Relaxed surfaces of Li2TeO4 (P4122)

Miller indices refer to the conventional cell with roughly a = 6.0 Å, c = 8.3 Å. A slab's termination, or an adsorbate's site, needn't be the most stable one. Unless it was free, the lattice is the bulk crystal's, which may come from another functional.

A (100) slab (16 Li, 32 O and 8 Te atoms), relaxed in r2SCAN+rVV10:
56
Lattice="6.0114 0 0 0 8.258 0 0 0 26.2827" pbc="T T F"
O 1.558 5.996 7.277
O 4.446 6.234 7.277
Li 5.907 4.969 7.36
Li 0.098 7.26 7.362
Te 3.003 6.115 8.426
O 0.247 0.213 8.698
O 5.757 3.759 8.697
O 3.067 4.171 8.778
O 2.938 8.059 8.777
Li 4.555 0.791 9.023
Li 1.45 3.184 9.026
O 4.337 5.967 9.982
O 1.668 6.263 9.983
Te 4.598 4.051 10.1
Te 1.409 8.179 10.099
O 1.67 1.864 10.316
O 4.335 2.109 10.315
O 2.902 0.046 11.502
O 3.106 3.926 11.502
O 5.842 4.093 11.468
O 0.166 8.137 11.469
Li 1.469 5.123 11.626
Li 4.539 7.109 11.625
Te 3.004 1.986 11.824
Li 6.01 1.986 11.868
O 1.589 2.008 13.005
O 4.42 1.965 13.004
Li 4.826 4.05 13.141
Li 1.185 8.179 13.142
O 1.591 6.094 13.278
O 4.423 6.137 13.277
Li 0.001 6.115 14.415
Te 3.008 6.115 14.458
Li 4.542 0.994 14.657
Li 1.473 2.98 14.658
O 5.845 4.008 14.813
O 3.109 4.175 14.781
O 2.906 8.055 14.78
O 0.169 8.222 14.815
O 4.341 5.993 15.967
O 1.676 6.238 15.968
Te 4.603 4.05 16.183
Te 1.414 8.18 16.183
O 1.674 1.838 16.301
O 4.343 2.134 16.3
Li 1.457 4.92 17.26
Li 4.561 7.313 17.257
O 2.944 0.042 17.505
O 3.073 3.93 17.506
O 5.764 4.342 17.584
O 0.254 7.888 17.586
Te 3.009 1.986 17.856
Li 0.105 0.84 18.923
Li 5.913 3.131 18.921
O 4.453 1.867 19.005
O 1.565 2.105 19.006

A (001) slab (32 Li, 64 O and 16 Te atoms), relaxed in r2SCAN+rVV10 with the first 54 atoms held:
112
Lattice="6.0114 0 0 0 12.0227 0 0 0 30.7761" pbc="T T F"
O 2.887 4.363 12.168
O 2.887 10.374 12.168
Li 1.244 0 12.291
O 0.173 1.608 12.251
Te 1.373 3.006 12.291
O 0.173 4.404 12.332
Li 1.244 6.011 12.291
O 0.173 7.619 12.251
Te 1.373 9.017 12.291
O 0.173 10.415 12.332
O 2.887 1.648 12.415
O 2.887 7.66 12.415
Li 4.53 4.53 13.324
Li 4.53 10.542 13.324
O 1.648 2.887 14.232
O 1.648 8.898 14.232
O 4.404 0.173 14.315
O 4.404 6.184 14.315
O 1.608 0.173 14.396
Li 0 1.244 14.356
Te 3.006 1.373 14.356
O 1.608 6.184 14.396
Li 0 7.255 14.356
Te 3.006 7.384 14.356
O 4.363 2.887 14.479
O 4.363 8.898 14.479
Li 1.481 4.53 15.388
Li 1.481 10.542 15.388
O 3.125 1.648 16.297
O 3.125 7.66 16.297
Li 4.767 0 16.42
Te 4.638 3.006 16.42
O 5.839 4.404 16.38
Li 4.767 6.011 16.42
Te 4.638 9.017 16.42
O 5.839 10.415 16.38
O 5.839 1.608 16.461
O 3.125 4.363 16.544
O 5.839 7.619 16.461
O 3.125 10.374 16.544
Li 1.481 1.481 17.453
Li 1.481 7.492 17.453
O 4.363 3.125 18.362
O 1.608 5.839 18.444
O 4.363 9.136 18.362
O 1.608 11.85 18.444
Te 3.006 4.638 18.485
Li 0 4.767 18.485
O 4.404 5.839 18.525
Te 3.006 10.65 18.485
Li 0 10.779 18.485
O 4.404 11.85 18.525
O 1.648 3.125 18.608
O 1.648 9.136 18.608
O 5.561 4.214 7.542
Li 1.448 9.464 7.526
O 5.605 10.204 7.612
O 3.011 7.902 7.668
O 3.258 1.627 7.803
Li 4.675 5.855 8.01
Li 4.637 0.043 8.078
Te 4.57 2.843 8.214
O 5.744 7.547 8.18
Te 4.473 8.88 8.214
O 5.849 1.525 8.327
O 3.071 4.335 8.333
O 3.036 10.417 8.312
Li 1.602 1.551 8.939
Li 1.464 7.295 9.076
O 4.435 3.178 10.144
O 4.371 9.168 10.11
Te 2.976 4.633 10.199
O 1.559 5.827 10.225
O 4.363 5.87 10.225
Te 2.953 10.703 10.226
O 1.558 11.893 10.204
O 4.378 11.865 10.25
O 1.634 9.148 10.33
O 1.654 3.105 10.359
Li 5.938 4.778 10.391
Li 5.954 10.872 10.414
Li 4.551 1.524 11.248
Li 4.529 7.471 11.271
Li 4.512 1.464 19.536
Li 4.517 7.494 19.505
Li 1.202 6.103 20.338
Li 1.177 0.064 20.406
O 2.907 4.366 20.424
O 2.894 10.368 20.429
O 0.172 4.478 20.51
O 0.145 7.647 20.534
O 0.143 1.667 20.574
Te 1.353 3.063 20.563
O 2.835 7.571 20.62
Te 1.351 9.055 20.576
O 0.153 10.455 20.614
O 2.829 1.628 20.692
Li 4.653 4.442 21.593
Li 4.56 10.477 21.895
O 1.632 3.087 22.448
Te 3.122 7.455 22.532
O 1.697 8.913 22.455
O 4.504 0.302 22.555
Te 3.148 1.53 22.611
O 4.323 6.032 22.559
Li 5.981 7.287 22.726
Li 0.07 1.412 22.786
O 4.404 8.684 22.965
O 4.18 2.992 23.063
Li 2.747 4.622 23.203
O 1.758 6.373 23.162
O 1.767 0.585 23.304

A (100) slab (24 Li, 48 O and 12 Te atoms), relaxed in r2SCAN+rVV10 with the first 34 atoms held:
84
Lattice="6.0114 0 0 0 8.258 0 0 0 32.2941" pbc="T T F"
O 4.404 2.024 12.969
O 1.608 2.105 12.969
Li 1.244 0 13.141
Li 4.767 4.129 13.141
O 1.608 6.153 13.314
O 4.404 6.234 13.314
Li 0 6.194 14.385
Te 3.006 6.194 14.514
Li 4.53 1.032 14.622
Li 1.481 3.097 14.622
O 0.173 0.04 14.749
O 5.839 4.089 14.749
O 3.125 4.252 14.79
O 2.887 8.135 14.79
O 4.363 6.07 16.028
O 1.648 6.317 16.028
Te 1.373 0 16.147
Te 4.638 4.129 16.147
O 1.648 1.941 16.266
O 4.363 2.188 16.266
O 2.887 0.123 17.504
O 3.125 4.006 17.504
O 5.839 4.169 17.545
O 0.173 8.218 17.545
Li 1.481 5.161 17.672
Li 4.53 7.226 17.672
Te 3.006 2.065 17.78
Li 0 2.065 17.909
O 4.404 2.024 18.98
O 1.608 2.105 18.98
Li 1.244 0 19.153
Li 4.767 4.129 19.153
O 1.608 6.153 19.325
O 4.404 6.234 19.325
Li 5.912 5.049 7.342
O 1.564 6.071 7.259
O 4.451 6.314 7.26
Li 0.103 7.335 7.343
Te 3.007 6.193 8.41
O 0.237 0.276 8.689
O 5.777 3.851 8.689
O 3.084 4.25 8.756
O 2.931 8.135 8.757
Li 4.548 0.863 9.001
Li 1.466 3.264 8.999
O 4.341 6.053 9.97
O 1.672 6.332 9.969
Te 4.61 4.139 10.085
Te 1.403 8.247 10.085
O 1.67 1.935 10.282
O 4.342 2.192 10.282
O 2.902 0.122 11.476
O 3.11 4.006 11.475
O 5.834 4.181 11.471
O 0.179 8.205 11.47
Li 1.475 5.202 11.638
Li 4.537 7.186 11.638
Te 3.006 2.064 11.778
Li 0 2.065 11.872
Li 0 6.194 20.422
Te 3.006 6.193 20.516
Li 4.537 1.072 20.656
Li 1.474 3.057 20.656
O 0.177 0.052 20.823
O 5.833 4.076 20.824
O 3.109 4.251 20.818
O 2.902 8.135 20.819
O 4.341 6.064 22.012
O 1.669 6.321 22.012
Te 1.401 0.01 22.209
Te 4.608 4.118 22.209
O 1.67 1.924 22.325
O 4.339 2.203 22.325
Li 1.464 4.992 23.293
Li 4.545 7.394 23.295
O 2.927 0.121 23.538
O 3.081 4.005 23.538
O 5.775 4.405 23.606
O 0.234 7.98 23.605
Te 3.004 2.064 23.884
Li 0.099 0.92 24.952
O 4.447 1.942 25.035
O 1.56 2.185 25.034
Li 5.909 3.206 24.951
